Relaxed structures from a DFT study of NH3 adsorbed on bare Mo(110)

They can include metastable forms and reference structures, such as a clean host or a free molecule. Learned potentials proposed many of the starting structures, and made any amorphous part.

A slab (H3Mo64N), relaxed in rev-vdW-DF2 with the first 32 atoms held:
68
Lattice="10.9054 0 0 -3.6351 10.2817 0 0 0 24.0312" pbc="T T F"
Mo 0.909 1.286 5.007
Mo 3.635 1.286 5.007
Mo 6.361 1.286 5.007
Mo 9.088 1.286 5.007
Mo 0 3.856 5.007
Mo 2.727 3.856 5.007
Mo 5.453 3.856 5.007
Mo 8.179 3.856 5.007
Mo -0.909 6.426 5.007
Mo 1.817 6.426 5.007
Mo 4.544 6.426 5.007
Mo 7.27 6.426 5.007
Mo -1.817 8.997 5.007
Mo 0.909 8.997 5.007
Mo 3.635 8.997 5.007
Mo 6.361 8.997 5.007
Mo 0 0 7.232
Mo 2.727 0 7.232
Mo 5.453 0 7.232
Mo 8.179 0 7.232
Mo -0.909 2.57 7.232
Mo 1.817 2.57 7.232
Mo 4.544 2.57 7.232
Mo 7.27 2.57 7.232
Mo -1.817 5.141 7.232
Mo 0.909 5.141 7.232
Mo 3.635 5.141 7.232
Mo 6.361 5.141 7.232
Mo -2.727 7.711 7.232
Mo 0 7.711 7.232
Mo 2.727 7.711 7.232
Mo 5.453 7.711 7.232
Mo 0.911 1.288 9.465
Mo 3.635 1.281 9.463
Mo 6.363 1.286 9.461
Mo 9.088 1.285 9.465
Mo -0.004 3.854 9.463
Mo 2.726 3.855 9.459
Mo 5.436 3.867 9.47
Mo 8.178 3.854 9.461
Mo -0.908 6.427 9.46
Mo 1.834 6.414 9.47
Mo 4.545 6.426 9.459
Mo 7.274 6.427 9.463
Mo -1.818 8.996 9.465
Mo 0.908 8.995 9.46
Mo 3.635 9 9.463
Mo 6.36 8.994 9.465
Mo 0 0 11.604
Mo 5.453 0 11.602
Mo 8.178 0.003 11.602
Mo 1.81 2.557 11.596
Mo 4.54 2.559 11.58
Mo 7.27 2.57 11.602
Mo 9.993 2.57 11.602
Mo -1.818 5.141 11.602
Mo 0.898 5.132 11.58
Mo 6.37 5.148 11.581
Mo -2.722 7.711 11.603
Mo 0.002 7.71 11.601
Mo 2.731 7.723 11.581
Mo 5.463 7.724 11.595
Mo -0.907 10.278 11.602
Mo 3.635 5.142 11.728
N 3.616 5.159 14.027
H 3.619 4.204 14.4
H 2.774 5.633 14.37
H 4.434 5.656 14.394

A slab (H3Mo64N), relaxed in vdW-DF2 with the first 32 atoms held:
68
Lattice="11.1831 0 0 -3.7277 10.5435 0 0 0 24.6432" pbc="T T F"
Mo 0.932 1.318 5.134
Mo 3.727 1.318 5.134
Mo 6.523 1.318 5.134
Mo 9.319 1.318 5.134
Mo 0 3.954 5.134
Mo 2.796 3.954 5.134
Mo 5.592 3.954 5.134
Mo 8.387 3.954 5.134
Mo -0.932 6.59 5.134
Mo 1.864 6.59 5.134
Mo 4.66 6.59 5.134
Mo 7.456 6.59 5.134
Mo -1.864 9.226 5.134
Mo 0.932 9.226 5.134
Mo 3.727 9.226 5.134
Mo 6.523 9.226 5.134
Mo 0 0 7.417
Mo 2.796 0 7.417
Mo 5.592 0 7.417
Mo 8.387 0 7.417
Mo -0.932 2.636 7.417
Mo 1.864 2.636 7.417
Mo 4.66 2.636 7.417
Mo 7.456 2.636 7.417
Mo -1.864 5.272 7.417
Mo 0.932 5.272 7.417
Mo 3.727 5.272 7.417
Mo 6.523 5.272 7.417
Mo -2.796 7.907 7.417
Mo 0 7.907 7.417
Mo 2.796 7.907 7.417
Mo 5.592 7.907 7.417
Mo 0.934 1.321 9.709
Mo 3.728 1.313 9.708
Mo 6.525 1.319 9.706
Mo 9.32 1.317 9.71
Mo -0.004 3.953 9.708
Mo 2.796 3.954 9.705
Mo 5.573 3.967 9.716
Mo 8.387 3.952 9.706
Mo -0.932 6.591 9.705
Mo 1.883 6.576 9.717
Mo 4.66 6.589 9.705
Mo 7.46 6.591 9.708
Mo -1.864 9.226 9.71
Mo 0.93 9.225 9.705
Mo 3.727 9.229 9.708
Mo 6.522 9.223 9.709
Mo 0 0 11.902
Mo 5.591 0 11.899
Mo 8.387 0.003 11.899
Mo 1.854 2.62 11.893
Mo 4.655 2.623 11.877
Mo 7.455 2.636 11.899
Mo 10.248 2.635 11.899
Mo -1.864 5.272 11.9
Mo 0.92 5.262 11.876
Mo 6.534 5.281 11.877
Mo -2.792 7.908 11.899
Mo 0.002 7.906 11.899
Mo 2.801 7.922 11.876
Mo 5.603 7.922 11.893
Mo -0.93 10.54 11.899
Mo 3.727 5.272 12.036
N 3.711 5.283 14.422
H 3.66 4.336 14.797
H 4.551 5.725 14.796
H 2.906 5.799 14.776

A slab (H3Mo64N), relaxed in RPBE with the first 32 atoms held:
68
Lattice="10.9969 0 0 -3.6656 10.3679 0 0 0 24.2328" pbc="T T F"
Mo 0.917 1.297 5.049
Mo 3.665 1.297 5.049
Mo 6.415 1.297 5.049
Mo 9.164 1.297 5.049
Mo 0 3.888 5.049
Mo 2.749 3.888 5.049
Mo 5.499 3.888 5.049
Mo 8.247 3.888 5.049
Mo -0.917 6.48 5.049
Mo 1.833 6.48 5.049
Mo 4.582 6.48 5.049
Mo 7.331 6.48 5.049
Mo -1.833 9.072 5.049
Mo 0.917 9.072 5.049
Mo 3.665 9.072 5.049
Mo 6.415 9.072 5.049
Mo 0 0 7.293
Mo 2.749 0 7.293
Mo 5.499 0 7.293
Mo 8.247 0 7.293
Mo -0.917 2.592 7.293
Mo 1.833 2.592 7.293
Mo 4.582 2.592 7.293
Mo 7.331 2.592 7.293
Mo -1.833 5.184 7.293
Mo 0.917 5.184 7.293
Mo 3.665 5.184 7.293
Mo 6.415 5.184 7.293
Mo -2.749 7.776 7.293
Mo 0 7.776 7.293
Mo 2.749 7.776 7.293
Mo 5.499 7.776 7.293
Mo 0.918 1.298 9.547
Mo 3.666 1.292 9.546
Mo 6.416 1.297 9.544
Mo 9.164 1.296 9.548
Mo -0.003 3.887 9.546
Mo 2.749 3.887 9.543
Mo 8.247 3.887 9.543
Mo -0.916 6.481 9.543
Mo 4.583 6.48 9.543
Mo 7.335 6.481 9.546
Mo -1.833 9.072 9.548
Mo 0.915 9.071 9.543
Mo 3.666 9.075 9.546
Mo 6.413 9.069 9.547
Mo 5.481 3.9 9.555
Mo 1.85 6.467 9.555
Mo 0 0 11.697
Mo 5.498 0 11.695
Mo 8.247 0.003 11.695
Mo 1.824 2.577 11.688
Mo 4.577 2.581 11.675
Mo 7.331 2.592 11.695
Mo 10.077 2.592 11.695
Mo -1.833 5.184 11.695
Mo 0.907 5.175 11.675
Mo 6.425 5.192 11.674
Mo -2.746 7.776 11.696
Mo 0.001 7.775 11.695
Mo 2.754 7.789 11.674
Mo 5.508 7.788 11.69
Mo -0.915 10.364 11.696
Mo 3.665 5.184 11.836
N 3.645 5.192 14.189
H 2.964 5.871 14.539
H 3.389 4.273 14.557
H 4.561 5.444 14.567
